Relaxed structures from a DFT study of Ti(NH3)I3 adsorbed on N/Ti-terminated TiN(100)

They can include metastable forms and reference structures, such as a clean host or a free molecule. Learned potentials proposed many of the starting structures, and made any amorphous part.

A slab (H3I3N49Ti49, net moment 0.7 μB), relaxed in rev-vdW-DF2 with the first 48 atoms held:
104
Lattice="10.7848 0 0 -4.148 9.9552 0 0 0 22.5" pbc="T T F"
N 0.01 0 6
Ti 2.084 0.415 6
N 4.158 0.83 6
Ti 6.232 1.244 6
N 8.306 1.659 6
Ti -0.405 2.074 6
N 1.669 2.489 6
Ti 3.743 2.904 6
N 5.817 3.318 6
Ti 7.891 3.733 6
N -0.82 4.148 6
Ti 1.254 4.563 6
N 3.328 4.978 6
Ti 5.402 5.392 6
N 7.476 5.807 6
Ti -1.234 6.222 6
N 0.84 6.637 6
Ti 2.914 7.052 6
N 4.988 7.466 6
Ti 7.062 7.881 6
N -1.649 8.296 6
Ti 0.425 8.711 6
N 2.499 9.126 6
Ti 4.573 9.54 6
Ti 0.01 0 8.115
N 2.084 0.415 8.115
Ti 4.158 0.83 8.115
N 6.232 1.244 8.115
Ti 8.306 1.659 8.115
N -0.405 2.074 8.115
Ti 1.669 2.489 8.115
N 3.743 2.904 8.115
Ti 5.817 3.318 8.115
N 7.891 3.733 8.115
Ti -0.82 4.148 8.115
N 1.254 4.563 8.115
Ti 3.328 4.978 8.115
N 5.402 5.392 8.115
Ti 7.476 5.807 8.115
N -1.234 6.222 8.115
Ti 0.84 6.637 8.115
N 2.914 7.052 8.115
Ti 4.988 7.466 8.115
N 7.062 7.881 8.115
Ti -1.649 8.296 8.115
N 0.425 8.711 8.115
Ti 2.499 9.126 8.115
N 4.573 9.54 8.115
Ti 2.087 0.433 10.226
N 4.155 0.839 10.25
Ti 6.213 1.272 10.223
N 8.307 1.659 10.238
Ti -0.387 2.076 10.222
Ti 7.867 3.723 10.22
N -0.819 4.148 10.239
Ti 1.287 4.547 10.232
Ti 5.386 5.363 10.23
N 7.475 5.807 10.24
Ti -1.225 6.22 10.207
N 0.841 6.633 10.242
Ti 2.915 7.023 10.219
N 4.99 7.464 10.241
Ti 7.062 7.883 10.213
N -1.65 8.296 10.236
Ti 0.422 8.715 10.22
N 2.5 9.125 10.234
Ti 4.573 9.547 10.209
N -4.139 9.954 10.241
N 1.678 2.492 10.259
N 5.806 3.317 10.258
N 3.331 4.969 10.262
Ti 3.742 2.919 10.394
Ti 8.316 1.646 12.231
Ti -0.835 4.163 12.227
Ti 7.482 5.824 12.23
Ti 0.827 6.638 12.236
Ti 5.004 7.474 12.233
Ti -1.665 8.277 12.221
Ti 2.52 9.118 12.214
Ti 6.642 9.937 12.238
Ti 4.167 0.767 12.259
N -0.441 2.067 12.33
Ti 1.584 2.468 12.341
Ti 5.9 3.334 12.342
N 7.925 3.743 12.328
N 1.231 4.573 12.347
N 5.424 5.413 12.349
N 2.909 7.088 12.317
N 2.079 0.386 12.356
N 6.242 1.22 12.351
Ti 3.318 5.05 12.357
N -1.236 6.222 12.377
N 7.064 7.879 12.381
N 0.426 8.705 12.39
N 4.572 9.536 12.378
N 3.742 2.899 12.507
Ti 3.748 2.873 14.463
H 5.11 0.323 14.845
H 3.467 0.003 14.863
N 4.183 0.713 15.065
I 3.226 5.485 15.226
I 1.192 2.189 15.278
I 6.373 3.223 15.275
H 4.171 0.841 16.086

A slab (H3I3N49Ti49, net moment 0.7 μB), relaxed in rev-vdW-DF2 with the first 48 atoms held:
104
Lattice="10.7848 0 0 -4.148 9.9552 0 0 0 22.5" pbc="T T F"
N 0.01 0 6
Ti 2.084 0.415 6
N 4.158 0.83 6
Ti 6.232 1.244 6
N 8.306 1.659 6
Ti -0.405 2.074 6
N 1.669 2.489 6
Ti 3.743 2.904 6
N 5.817 3.318 6
Ti 7.891 3.733 6
N -0.82 4.148 6
Ti 1.254 4.563 6
N 3.328 4.978 6
Ti 5.402 5.392 6
N 7.476 5.807 6
Ti -1.234 6.222 6
N 0.84 6.637 6
Ti 2.914 7.052 6
N 4.988 7.466 6
Ti 7.062 7.881 6
N -1.649 8.296 6
Ti 0.425 8.711 6
N 2.499 9.126 6
Ti 4.573 9.54 6
Ti 0.01 0 8.115
N 2.084 0.415 8.115
Ti 4.158 0.83 8.115
N 6.232 1.244 8.115
Ti 8.306 1.659 8.115
N -0.405 2.074 8.115
Ti 1.669 2.489 8.115
N 3.743 2.904 8.115
Ti 5.817 3.318 8.115
N 7.891 3.733 8.115
Ti -0.82 4.148 8.115
N 1.254 4.563 8.115
Ti 3.328 4.978 8.115
N 5.402 5.392 8.115
Ti 7.476 5.807 8.115
N -1.234 6.222 8.115
Ti 0.84 6.637 8.115
N 2.914 7.052 8.115
Ti 4.988 7.466 8.115
N 7.062 7.881 8.115
Ti -1.649 8.296 8.115
N 0.425 8.711 8.115
Ti 2.499 9.126 8.115
N 4.573 9.54 8.115
Ti 2.061 0.405 10.219
N 4.159 0.829 10.238
Ti 6.265 1.227 10.231
Ti -0.422 2.046 10.229
N 1.668 2.489 10.239
Ti 3.753 2.901 10.207
N 5.819 3.317 10.243
Ti 7.892 3.706 10.22
N -0.818 4.145 10.241
Ti 1.255 4.565 10.213
N 3.328 4.978 10.236
Ti 5.399 5.405 10.23
N 7.477 5.807 10.235
Ti -1.237 6.228 10.209
N 0.84 6.635 10.24
Ti 2.923 7.072 10.228
N 4.984 7.478 10.247
Ti 7.037 7.905 10.225
N -1.649 8.296 10.237
Ti 0.443 8.714 10.22
N 8.309 1.65 10.262
N 2.508 9.128 10.258
N 6.636 9.954 10.258
Ti 4.572 9.55 10.393
Ti 4.143 0.843 12.225
Ti 1.676 2.505 12.229
Ti 5.805 3.314 12.236
Ti -0.803 4.154 12.233
Ti 3.306 4.959 12.221
Ti 7.504 5.801 12.214
Ti 0.834 6.619 12.237
Ti -1.639 8.284 12.23
Ti 0.097 0.017 12.339
N 2.118 0.425 12.329
N 6.208 1.254 12.348
N -0.383 2.094 12.349
N 7.888 3.767 12.321
N 2.903 7.021 12.348
Ti 4.994 7.419 12.287
N 7.077 7.858 12.343
N 0.388 8.704 12.331
Ti 2.41 9.104 12.339
Ti 8.297 1.731 12.358
N 3.742 2.904 12.376
N 1.256 4.56 12.38
N 5.405 5.38 12.396
N -1.235 6.218 12.377
N 4.572 9.541 12.493
H 5.21 6.346 14.299
Ti 4.588 9.463 14.442
N 5.049 7.205 14.867
I 8.21 2.122 15.226
I 2.035 8.786 15.283
I -3.579 9.827 15.28
H 5.891 7.311 15.449
H 4.245 6.988 15.472
